Relaxed structures: Fm-3m RbBr(100) on Fm-3m HoN(100)

5 cells of RbBr(100) on 10 of HoN(100), with [031] along [01-2]; the film is strained by −0.1% and −0.1% in the plane and +0.3% along its normal. The learned potential PET-MAD placed the film on the substrate, for up to three pairs of terminations. DFT then relaxed up to 6 Å on each side of the interface, with the rest of the substrate held and the rest of the film rigid, and the same atoms of each slab alone.

The interface (30 Br, 100 Ho, 100 N and 30 Rb atoms), relaxed in r2SCAN+rVV10:
260
Lattice="3.4255 10.2764 0 -10.2764 3.4255 0 0 0 56" pbc="T T F"
Ho -1.713 1.711 6.797
N -6.855 3.423 6.839
N -3.43 3.423 6.839
N -0.004 3.423 6.839
Ho -8.564 5.136 6.797
Ho -5.138 5.136 6.797
Ho -1.713 5.136 6.797
Ho 1.713 5.136 6.797
N -6.855 6.848 6.839
N -3.43 6.848 6.839
N -0.004 6.848 6.839
Ho -5.138 8.562 6.797
Ho -1.713 8.562 6.797
Ho 1.712 8.562 6.797
N -6.855 10.274 6.839
N -3.43 10.274 6.839
N -0.004 10.274 6.839
N 3.421 10.274 6.839
Ho -5.138 11.987 6.797
Ho -1.713 11.987 6.797
N -1.717 1.713 9.174
Ho -10.274 3.425 9.192
Ho -6.849 3.425 9.192
Ho -3.423 3.425 9.192
Ho 0.002 3.425 9.192
N -8.568 5.138 9.174
N -5.142 5.138 9.174
N -1.717 5.138 9.174
N 1.709 5.138 9.174
Ho -6.849 6.851 9.192
Ho -3.423 6.851 9.192
Ho 0.002 6.851 9.192
N -5.142 8.563 9.174
N -1.717 8.563 9.174
N 1.709 8.563 9.174
Ho -6.849 10.276 9.192
Ho -3.423 10.276 9.192
Ho 0.002 10.276 9.192
N -5.142 11.989 9.174
N -1.717 11.989 9.174
N 0 0 11.661
Ho -5.138 1.713 11.661
Ho -1.713 1.713 11.661
N -6.851 3.425 11.661
N -3.425 3.425 11.661
N 0 3.425 11.661
Ho -8.564 5.138 11.661
Ho -5.138 5.138 11.661
Ho -1.713 5.138 11.661
Ho 1.713 5.138 11.661
N -6.851 6.851 11.661
N -3.425 6.851 11.661
N 0 6.851 11.661
Ho -5.138 8.564 11.661
Ho -1.713 8.564 11.661
Ho 1.713 8.564 11.661
N -6.851 10.276 11.661
N -3.425 10.276 11.661
N 0 10.276 11.661
Ho -5.138 11.989 11.661
Ho 0 0 14.083
N -5.138 1.713 14.083
N -1.713 1.713 14.083
Ho -6.851 3.425 14.083
Ho -3.425 3.425 14.083
Ho 0 3.425 14.083
N -8.564 5.138 14.083
N -5.138 5.138 14.083
N -1.713 5.138 14.083
N 1.713 5.138 14.083
Ho -6.851 6.851 14.083
Ho -3.425 6.851 14.083
Ho 0 6.851 14.083
N -5.138 8.564 14.083
N -1.713 8.564 14.083
N 1.713 8.564 14.083
Ho -6.851 10.276 14.083
Ho -3.425 10.276 14.083
Ho 0 10.276 14.083
N -5.138 11.989 14.083
N 0 0 16.505
Ho -5.138 1.713 16.505
Ho -1.713 1.713 16.505
N -6.851 3.425 16.505
N -3.425 3.425 16.505
N 0 3.425 16.505
Ho -8.564 5.138 16.505
Ho -5.138 5.138 16.505
Ho -1.713 5.138 16.505
Ho 1.713 5.138 16.505
N -6.851 6.851 16.505
N -3.425 6.851 16.505
N 0 6.851 16.505
Ho -5.138 8.564 16.505
Ho -1.713 8.564 16.505
Ho 1.713 8.564 16.505
N -6.851 10.276 16.505
N -3.425 10.276 16.505
N 0 10.276 16.505
Ho -5.138 11.989 16.505
Ho 0 0 18.927
N -5.138 1.713 18.927
N -1.713 1.713 18.927
Ho -6.851 3.425 18.927
Ho -3.425 3.425 18.927
Ho 0 3.425 18.927
N -8.564 5.138 18.927
N -5.138 5.138 18.927
N -1.713 5.138 18.927
N 1.713 5.138 18.927
Ho -6.851 6.851 18.927
Ho -3.425 6.851 18.927
Ho 0 6.851 18.927
N -5.138 8.564 18.927
N -1.713 8.564 18.927
N 1.713 8.564 18.927
Ho -6.851 10.276 18.927
Ho -3.425 10.276 18.927
Ho 0 10.276 18.927
N -5.138 11.989 18.927
N 0 0 21.35
Ho -5.138 1.713 21.35
Ho -1.713 1.713 21.35
N -6.851 3.425 21.35
N -3.425 3.425 21.35
N 0 3.425 21.35
Ho -8.564 5.138 21.35
Ho -5.138 5.138 21.35
Ho -1.713 5.138 21.35
Ho 1.713 5.138 21.35
N -6.851 6.851 21.35
N -3.425 6.851 21.35
N 0 6.851 21.35
Ho -5.138 8.564 21.35
Ho -1.713 8.564 21.35
Ho 1.713 8.564 21.35
N -6.851 10.276 21.35
N -3.425 10.276 21.35
N 0 10.276 21.35
Ho -5.138 11.989 21.35
Ho 0 0 23.772
N -5.138 1.713 23.772
N -1.713 1.713 23.772
Ho -6.851 3.425 23.772
Ho -3.425 3.425 23.772
Ho 0 3.425 23.772
N -8.564 5.138 23.772
N -5.138 5.138 23.772
N -1.713 5.138 23.772
N 1.713 5.138 23.772
Ho -6.851 6.851 23.772
Ho -3.425 6.851 23.772
Ho 0 6.851 23.772
N -5.138 8.564 23.772
N -1.713 8.564 23.772
N 1.713 8.564 23.772
Ho -6.851 10.276 23.772
Ho -3.425 10.276 23.772
Ho 0 10.276 23.772
N -5.138 11.989 23.772
Ho 1.715 5.142 26.145
N -0.002 0 26.218
Ho -1.737 1.714 26.208
N -6.852 3.419 26.237
N -3.432 3.426 26.237
N -0.007 3.426 26.183
Ho -8.563 5.12 26.176
Ho -5.141 5.117 26.206
Ho -1.727 5.14 26.181
N -6.85 6.845 26.185
N -3.424 6.853 26.221
N 0 6.86 26.196
Ho -5.119 8.568 26.189
Ho -1.709 8.586 26.222
Ho 1.709 8.579 26.191
N -6.843 10.277 26.197
N -3.42 10.276 26.243
N -0.002 10.282 26.242
Ho -5.118 11.983 26.216
Ho -1.715 11.986 26.259
N -8.561 8.558 28.419
Ho 0.002 0.008 28.537
N -1.696 1.743 28.534
Ho 0.019 3.445 28.472
N -8.59 5.162 28.474
N -5.163 5.156 28.526
N -1.69 5.158 28.482
Ho -3.427 6.843 28.542
Ho 0.024 6.826 28.501
Ho -6.874 6.863 28.475
N -5.159 8.536 28.5
N 1.735 8.547 28.501
Ho -6.87 10.252 28.501
N -5.16 11.976 28.547
N -5.141 1.721 28.624
Ho -6.878 3.454 28.633
Ho -3.404 3.456 28.626
N -1.693 8.546 28.56
Ho -3.448 10.254 28.663
Ho 0.029 10.262 28.656
Br -7.828 3.94 31.875
Br -3.159 4.588 31.867
Br -3.799 9.56 31.856
Br 0.89 10.145 31.851
Rb -5.172 1.913 31.984
Rb -0.387 2.552 31.971
Rb -5.826 6.754 31.961
Rb -1.154 7.417 31.96
Rb -6.565 11.576 31.958
Br 1.642 5.396 32.053
Br -5.195 1.928 35.393
Br -0.405 2.588 35.355
Rb -7.914 3.995 35.355
Rb -3.141 4.654 35.353
Rb 1.641 5.367 35.405
Br -5.864 6.739 35.352
Br -1.128 7.417 35.361
Rb -3.844 9.496 35.358
Rb 0.944 10.138 35.354
Br -6.572 11.553 35.358
Rb -5.202 1.931 38.792
Rb -0.407 2.616 38.792
Br -7.943 3.986 38.792
Br -3.147 4.671 38.792
Br 1.648 5.356 38.792
Rb -5.888 6.726 38.792
Rb -1.092 7.412 38.792
Br -3.832 9.467 38.792
Br 0.963 10.152 38.792
Rb -6.573 11.522 38.792
Br -5.202 1.931 42.23
Br -0.407 2.616 42.23
Rb -7.943 3.986 42.23
Rb -3.147 4.671 42.23
Rb 1.648 5.356 42.23
Br -5.888 6.726 42.23
Br -1.092 7.412 42.23
Rb -3.832 9.467 42.23
Rb 0.963 10.152 42.23
Br -6.573 11.522 42.23
Rb -5.191 1.939 45.676
Rb -0.396 2.624 45.676
Br -7.948 3.985 45.668
Br -3.152 4.67 45.668
Br 1.643 5.355 45.668
Rb -5.876 6.734 45.676
Rb -1.081 7.419 45.676
Br -3.838 9.466 45.668
Br 0.958 10.151 45.668
Rb -6.561 11.53 45.676
Br -5.204 1.928 49.097
Br -0.408 2.613 49.097
Rb -7.943 3.985 49.097
Rb -3.147 4.67 49.097
Rb 1.648 5.355 49.097
Br -5.889 6.724 49.097
Br -1.093 7.409 49.097
Rb -3.832 9.466 49.097
Rb 0.963 10.151 49.097
Br -6.574 11.519 49.097

The strained slab of Fm-3m RbBr(100) alone (30 Br and 30 Rb atoms), relaxed in r2SCAN+rVV10:
60
Lattice="3.4255 10.2764 0 -10.2764 3.4255 0 0 0 30.24" pbc="T T F"
Rb -5.197 1.919 6.549
Rb -0.403 2.611 6.541
Br -7.944 3.981 6.544
Br -3.143 4.664 6.547
Br 1.649 5.352 6.537
Rb -5.882 6.714 6.541
Rb -1.085 7.405 6.549
Br -3.827 9.458 6.541
Rb -6.564 11.513 6.532
Br 0.97 10.145 6.563
Br -5.195 1.919 9.966
Br -0.403 2.61 9.967
Rb -7.94 3.976 9.954
Rb -3.145 4.659 9.962
Rb 1.658 5.346 9.953
Br -5.882 6.718 9.967
Br -1.081 7.404 9.969
Rb -3.819 9.453 9.953
Rb 0.981 10.14 9.97
Br -6.564 11.506 9.958
Rb -5.203 1.923 13.404
Rb -0.407 2.608 13.404
Br -7.943 3.978 13.404
Br -3.147 4.663 13.404
Br 1.648 5.348 13.404
Rb -5.888 6.718 13.404
Rb -1.092 7.403 13.404
Br -3.833 9.459 13.404
Br 0.963 10.144 13.404
Rb -6.573 11.514 13.404
Br -5.203 1.923 16.842
Br -0.407 2.608 16.842
Rb -7.943 3.978 16.842
Rb -3.147 4.663 16.842
Rb 1.648 5.348 16.842
Br -5.888 6.718 16.842
Br -1.092 7.403 16.842
Rb -3.833 9.459 16.842
Rb 0.963 10.144 16.842
Br -6.573 11.514 16.842
Rb -5.191 1.93 20.287
Rb -0.396 2.615 20.287
Br -7.948 3.977 20.28
Br -3.153 4.662 20.28
Br 1.643 5.347 20.28
Rb -5.876 6.726 20.287
Rb -1.081 7.411 20.287
Br -3.838 9.457 20.28
Br 0.958 10.142 20.28
Rb -6.561 11.522 20.287
Br -5.204 1.92 23.708
Br -0.408 2.605 23.708
Rb -7.943 3.977 23.708
Rb -3.147 4.662 23.708
Rb 1.648 5.347 23.708
Br -5.889 6.715 23.708
Br -1.094 7.4 23.708
Rb -3.833 9.457 23.708
Rb 0.963 10.142 23.708
Br -6.574 11.511 23.708
